Relaxed surfaces of Cs2GeCdTe4 (Fddd)

Miller indices refer to the conventional cell with roughly a = 6.9 Å, b = 14.5 Å, c = 26.0 Å. A slab's termination, or an adsorbate's site, needn't be the most stable one. Unless it was free, the lattice is the bulk crystal's, which may come from another functional.

A (011) slab (4 Cd, 8 Cs, 4 Ge and 16 Te atoms), relaxed in r2SCAN+rVV10:
32
Lattice="6.9562 0 0 0 14.7437 0 0 0 27.417" pbc="T T F"
Cs 0.754 2.661 8.455
Te 1.057 6.503 8.521
Cs 2.724 10.033 8.455
Te 2.421 13.875 8.521
Te 4.168 3.749 9.919
Te 6.266 11.121 9.919
Cd 6.055 5.822 10.439
Cd 4.38 13.193 10.439
Ge 2.608 5.761 10.47
Ge 0.87 13.133 10.47
Te 6.311 0.404 11.146
Te 4.123 7.776 11.146
Te 1.021 5.009 12.397
Te 2.457 12.381 12.397
Cs 2.736 1.558 12.84
Cs 0.742 8.93 12.84
Cs 4.221 5.997 14.577
Cs 6.214 13.369 14.577
Te 5.935 2.547 15.02
Te 4.499 9.919 15.02
Te 0.645 7.152 16.271
Te 2.833 14.524 16.271
Ge 4.348 1.795 16.947
Ge 6.086 9.167 16.947
Cd 0.902 1.734 16.978
Cd 2.576 9.106 16.978
Te 2.788 3.806 17.498
Te 0.69 11.178 17.498
Te 5.899 1.053 18.897
Te 4.535 8.425 18.897
Cs 6.202 4.895 18.963
Cs 4.233 12.267 18.963

A (001) slab (2 Cd, 4 Cs, 2 Ge and 8 Te atoms), relaxed in r2SCAN+rVV10:
16
Lattice="6.9562 0 0 3.4781 7.2794 0 0 0 26.0789" pbc="T T F"
Cs 2.609 1.82 8.153
Te 5.911 4.071 8.296
Te 9.74 6.848 8.296
Ge 4.348 5.46 9.832
Cd 7.826 5.46 9.873
Te 2.807 4.011 11.365
Te 5.889 6.908 11.365
Cs 6.087 1.82 11.481
Cs 4.348 5.46 14.598
Te 4.546 0.371 14.714
Te 7.628 3.268 14.714
Cd 2.609 1.82 16.206
Ge 6.087 1.82 16.247
Te 0.694 0.431 17.783
Te 4.523 3.209 17.783
Cs 7.826 5.46 17.926

A (012) slab (6 Cd, 12 Cs, 6 Ge and 24 Te atoms), relaxed in r2SCAN+rVV10 with the first 26 atoms held:
48
Lattice="6.9562 0 0 3.4781 19.3996 0 0 0 32.5985" pbc="T T F"
Cd 4.348 9.226 12.691
Ge 7.826 9.226 12.691
Te 6.269 7.142 12.91
Te 1.052 2.212 13.001
Cs 2.609 13.045 13.863
Cs 4.348 17.84 13.925
Te 2.427 9.273 14.786
Te 4.166 4.343 14.878
Ge 2.609 2.258 15.096
Cd 6.087 2.258 15.096
Te 4.166 0.174 15.315
Te 5.905 14.643 15.406
Cs 7.826 6.076 16.268
Cs 6.087 10.871 16.33
Te 1.052 2.304 17.192
Te 9.747 16.774 17.283
Ge 4.348 14.689 17.502
Cd 7.826 14.689 17.502
Te 2.791 12.605 17.721
Te 4.53 7.675 17.812
Cs 4.348 3.903 18.736
Cs 6.087 18.507 18.674
Te 5.905 14.736 19.597
Te 7.644 9.806 19.689
Cd 2.609 7.721 19.907
Ge 6.087 7.721 19.907
Te 7.954 16.265 8.258
Cs 7.703 12.563 9.245
Te 4.128 18.249 10.17
Cd 6.028 16.133 10.284
Ge 9.534 16.161 10.285
Te 4.11 14.048 10.463
Te 2.426 9.24 10.615
Cs 4.23 0.358 11.328
Cs 2.612 5.628 11.701
Te 7.985 16.159 12.409
Te 6.27 11.317 12.538
Te 7.642 5.631 20.06
Te 5.927 0.789 20.19
Cs 4.344 11.32 20.897
Cs 9.682 16.589 21.27
Te 4.53 7.708 21.983
Te 2.846 2.899 22.136
Cd 0.928 0.815 22.314
Ge 4.379 0.787 22.313
Te 6.306 18.098 22.429
Cs 6.209 4.384 23.354
Te 5.959 0.683 24.341

A (013) slab (6 Cd, 12 Cs, 6 Ge and 24 Te atoms), relaxed in r2SCAN+rVV10 with the first 20 atoms held:
48
Lattice="6.9562 0 0 0 25.3237 0 0 0 27.8481" pbc="T T F"
Te 5.905 12.379 11.876
Te 1.052 25.041 11.876
Te 2.427 6.989 12.287
Te 4.53 19.65 12.287
Te 4.166 2.165 13.313
Te 2.791 14.827 13.313
Cs 6.087 8.851 13.499
Cs 0.87 21.513 13.499
Ge 2.609 0.16 13.924
Cd 6.087 0.16 13.924
Cd 0.87 12.822 13.924
Ge 4.348 12.822 13.924
Cs 0.87 4.132 14.349
Cs 6.087 16.793 14.349
Te 2.791 10.817 14.535
Te 4.166 23.479 14.535
Te 4.53 5.994 15.561
Te 2.427 18.656 15.561
Te 1.052 0.604 15.973
Te 5.905 13.266 15.973
Te 2.419 6.315 8.187
Te 4.538 18.977 8.187
Te 6.272 8.636 9.709
Te 0.684 21.298 9.709
Cs 2.636 2.942 9.909
Cs 4.32 15.604 9.909
Ge 0.861 6.605 10.218
Cd 4.362 6.589 10.184
Cd 2.594 19.251 10.184
Ge 6.095 19.267 10.218
Cs 2.683 10.337 10.568
Cs 4.273 22.999 10.568
Te 6.269 4.571 10.805
Te 0.687 17.232 10.805
Te 0.687 8.412 17.043
Te 6.269 21.074 17.043
Cs 4.273 2.646 17.28
Cs 2.683 15.308 17.28
Ge 6.095 6.377 17.63
Ge 0.861 19.039 17.63
Cd 2.594 6.394 17.664
Cd 4.362 19.056 17.664
Cs 4.32 10.041 17.939
Cs 2.636 22.703 17.939
Te 0.684 4.346 18.139
Te 6.272 17.008 18.139
Te 4.538 6.668 19.661
Te 2.419 19.33 19.661

A (021) slab (6 Cd, 12 Cs, 6 Ge and 24 Te atoms), relaxed in r2SCAN+rVV10 with the first 20 atoms held:
48
Lattice="6.9562 0 0 3.4781 26.6559 0 0 0 28.707" pbc="T T F"
Cs 4.348 21.494 12.176
Te 2.791 15.037 12.534
Te 7.644 11.619 12.672
Cs 6.087 5.162 13.029
Te 4.53 25.165 13.442
Te 4.53 8.652 13.514
Ge 4.348 16.908 13.478
Cd 7.826 16.908 13.478
Cs 2.609 1.999 13.927
Te 7.644 22.198 14.284
Te 2.791 18.779 14.423
Cs 4.348 12.323 14.78
Te 2.427 5.67 15.193
Ge 6.087 24.069 15.229
Cd 9.565 24.069 15.229
Te 5.905 15.813 15.265
Cs 7.826 9.16 15.678
Te 6.269 2.703 16.035
Te 7.644 25.94 16.173
Cs 6.087 19.484 16.531
Te 5.871 3.641 8.232
Cs 4.284 7.107 8.88
Te 2.805 0.722 9.116
Cd 0.884 2.607 9.904
Te 4.52 10.829 9.933
Ge 4.357 2.583 10.024
Cs 6.114 14.271 10.548
Te 7.643 7.88 10.758
Te 2.796 4.425 11.041
Cs 7.88 25.032 11.498
Cd 2.604 9.738 11.704
Ge 6.089 9.742 11.702
Te 5.912 18.002 11.711
Te 5.953 1.603 11.878
Te 7.96 12.719 16.829
Ge 0.867 4.58 17.005
Cd 4.352 4.584 17.003
Te 4.522 22.975 16.996
Cs 2.555 15.946 17.209
Te 4.16 9.897 17.666
Te 6.269 6.442 17.949
Cs 0.842 0.051 18.159
Ge 2.6 11.739 18.683
Te 2.436 3.493 18.774
Cd 6.073 11.715 18.803
Te 4.152 13.6 19.591
Cs 2.673 7.215 19.827
Te 8.041 10.681 20.475
